Relaxed structures: Fm-3m SnTe(110) on I-42d ZnSiAs2(110)

3 cells of SnTe(110) on 2 of ZnSiAs2(110), with [1-1-2] along [1-10]; the film is strained by +1.9% and −0.7% in the plane and −0.2% along its normal. The learned potential PET-MAD placed the film on the substrate, for up to three pairs of terminations. DFT then relaxed up to 6 Å on each side of the interface, with the rest of the substrate held and the rest of the film rigid, and the same atoms of each slab alone.

The interface (48 As, 24 Si, 30 Sn, 30 Te and 24 Zn atoms), relaxed in r2SCAN+rVV10:
156
Lattice="4.6433 6.4012 0 -8.8246 6.4012 0 0 0 60.48" pbc="T T F"
As -5.364 3.942 7.887
As 1.37 3.942 7.887
As -3.099 6.998 8.192
As 3.635 6.998 8.192
Zn -0.705 3.013 8.687
Si -5.171 6.024 8.709
Si 1.563 6.024 8.709
Zn -2.796 9.414 8.687
Zn -4.47 3.272 10.131
Zn 2.264 3.272 10.131
Si -8.789 6.389 10.219
Si -2.055 6.389 10.219
As -6.554 7.196 10.183
As 0.18 7.195 10.183
As -2.142 4.024 10.324
As -4.233 10.425 10.324
As -1.049 0.818 12.177
Si -1.048 3.183 12.238
Zn -5.44 6.41 12.241
Zn 1.294 6.41 12.241
As -3.14 7.219 12.177
Si -3.139 9.584 12.238
As 1.19 3.961 12.254
As -0.901 10.363 12.254
Zn 0 0 14.201
Si -4.412 3.201 14.201
Si 2.322 3.201 14.201
As -2.178 3.96 14.151
Zn -2.091 6.401 14.201
As -4.268 10.362 14.151
As -6.531 7.242 14.251
As 0.202 7.242 14.251
As -5.486 4.041 16.128
As 1.248 4.041 16.128
Zn -1.045 3.201 16.178
Si -5.458 6.401 16.178
Si 1.276 6.401 16.178
As -3.223 7.161 16.228
As 3.511 7.161 16.228
Zn -3.136 9.602 16.178
As -6.59 7.161 18.105
As 0.144 7.161 18.105
Si 0 0 18.155
Zn -4.412 3.201 18.155
Zn 2.322 3.201 18.155
As -2.119 4.041 18.204
Si -2.091 6.401 18.155
As -4.21 10.442 18.204
As -1.074 0.841 20.082
Si -1.045 3.201 20.132
Zn -5.458 6.401 20.132
Zn 1.276 6.401 20.132
As -3.164 7.242 20.082
Si -3.136 9.602 20.132
As 1.189 3.96 20.181
As -0.901 10.362 20.181
Zn 0 0 22.109
Si -4.412 3.201 22.109
Si 2.322 3.201 22.109
As -2.178 3.96 22.059
Zn -2.091 6.401 22.109
As -4.268 10.362 22.059
As -6.531 7.242 22.159
As 0.202 7.242 22.159
As -5.486 4.041 24.036
As 1.248 4.041 24.036
Zn -1.045 3.201 24.086
Si -5.458 6.401 24.086
Si 1.276 6.401 24.086
As -3.223 7.161 24.136
As 3.511 7.161 24.136
Zn -3.136 9.602 24.086
Zn -4.38 3.207 26.035
As -6.577 7.146 26.039
As 0.141 7.176 26.008
Zn -6.494 9.579 26.041
Si -0.006 0.009 26.077
Si -2.079 6.383 26.058
As -4.221 10.451 26.07
As -2.087 4.024 26.153
As -1.101 0.828 28.032
Zn 1.235 6.405 28.04
As -3.139 7.24 27.979
Si -3.136 9.599 27.975
As -0.897 10.358 28.041
Si -0.954 3.192 28.074
As 1.255 3.983 28.067
Zn -5.43 6.403 28.09
Zn -3.967 12.626 29.825
As -2.307 4.095 29.881
Si 0.176 9.443 29.919
Zn -1.924 6.594 30.004
Si -6.375 9.685 29.993
As -4.068 10.204 30.004
As -6.503 7.353 30.066
As 0.432 7.071 30.262
Sn 1.497 4.701 32.14
Te -1.638 3.334 32.373
Te -2.991 7.553 32.385
Sn -0.048 8.882 32.512
Sn -5.842 6.662 32.559
Te -4.58 12.15 32.655
Te -6.825 8.849 34.406
Sn -2.292 5.565 34.492
Sn -3.78 9.901 34.608
Sn -1.03 1.281 34.7
Te 0.606 6.667 34.781
Te -5.38 4.428 34.85
Sn 1.291 4.555 36.902
Sn -6.01 6.667 36.905
Te -3.095 7.686 36.922
Sn -0.013 8.765 36.889
Te -4.512 11.986 36.868
Te -1.71 3.444 37.085
Sn -1.009 1.303 39.154
Te -5.422 4.504 39.154
Sn -2.403 5.571 39.154
Te 0.615 6.638 39.154
Te -6.816 8.771 39.154
Sn -3.797 9.838 39.154
Te -1.706 3.437 41.391
Sn 1.312 4.504 41.391
Sn -6.119 6.638 41.391
Te -3.1 7.704 41.391
Sn -0.082 8.771 41.391
Te -4.494 11.972 41.391
Sn -1.009 1.303 43.627
Te -5.422 4.504 43.627
Sn -2.403 5.571 43.627
Te 0.615 6.638 43.627
Te -6.816 8.771 43.627
Sn -3.797 9.838 43.627
Te -1.706 3.437 45.864
Sn 1.312 4.504 45.864
Sn -6.119 6.638 45.864
Te -3.1 7.704 45.864
Sn -0.082 8.771 45.864
Te -4.494 11.972 45.864
Sn -1.009 1.303 48.1
Te -5.422 4.504 48.1
Sn -2.403 5.571 48.1
Te 0.615 6.638 48.1
Te -6.816 8.771 48.1
Sn -3.797 9.838 48.1
Te -1.775 3.421 50.477
Sn 1.3 4.5 50.535
Sn -6.131 6.634 50.535
Te -3.168 7.688 50.477
Sn -0.094 8.768 50.535
Te -4.562 11.956 50.477
Sn -0.846 1.372 52.485
Sn -2.239 5.64 52.485
Sn -3.633 9.907 52.485
Te -5.512 4.468 52.565
Te 0.525 6.602 52.565
Te -6.906 8.736 52.565

The strained slab of Fm-3m SnTe(110) alone (30 Sn and 30 Te atoms), relaxed in r2SCAN+rVV10:
60
Lattice="4.6433 6.4012 0 -8.8246 6.4012 0 0 0 33.6" pbc="T T F"
Te -1.696 3.402 6.758
Te -3.09 7.669 6.757
Te -4.485 11.937 6.758
Sn 1.588 4.588 6.9
Sn -5.842 6.721 6.899
Sn 0.195 8.855 6.9
Sn -0.911 1.306 8.771
Sn -2.304 5.574 8.77
Sn -3.698 9.842 8.77
Te -5.399 4.499 8.893
Te 0.638 6.633 8.893
Te -6.793 8.766 8.893
Te -1.688 3.412 11.254
Sn 1.533 4.567 11.304
Sn -5.898 6.701 11.304
Te -3.082 7.679 11.254
Sn 0.139 8.835 11.304
Te -4.476 11.947 11.254
Sn -0.949 1.303 13.42
Te -5.362 4.503 13.42
Sn -2.343 5.57 13.42
Te 0.675 6.637 13.42
Te -6.755 8.771 13.42
Sn -3.737 9.838 13.42
Te -1.646 3.437 15.656
Sn 1.372 4.503 15.656
Sn -6.058 6.637 15.656
Te -3.04 7.704 15.656
Sn -0.021 8.771 15.656
Te -4.434 11.971 15.656
Sn -0.949 1.303 17.893
Te -5.362 4.503 17.893
Sn -2.343 5.57 17.893
Te 0.675 6.637 17.893
Te -6.755 8.771 17.893
Sn -3.737 9.838 17.893
Te -1.646 3.437 20.129
Sn 1.372 4.503 20.129
Sn -6.058 6.637 20.129
Te -3.04 7.704 20.129
Sn -0.021 8.771 20.129
Te -4.434 11.971 20.129
Sn -0.949 1.303 22.366
Te -5.362 4.503 22.366
Sn -2.343 5.57 22.366
Te 0.675 6.637 22.366
Te -6.755 8.771 22.366
Sn -3.737 9.838 22.366
Te -1.714 3.42 24.742
Te -3.108 7.688 24.742
Te -4.502 11.955 24.742
Sn 1.36 4.5 24.801
Sn -6.07 6.633 24.801
Sn -0.033 8.767 24.801
Sn -0.785 1.372 26.751
Te -5.452 4.468 26.831
Sn -2.179 5.639 26.751
Te 0.585 6.601 26.831
Te -6.846 8.735 26.831
Sn -3.573 9.907 26.751
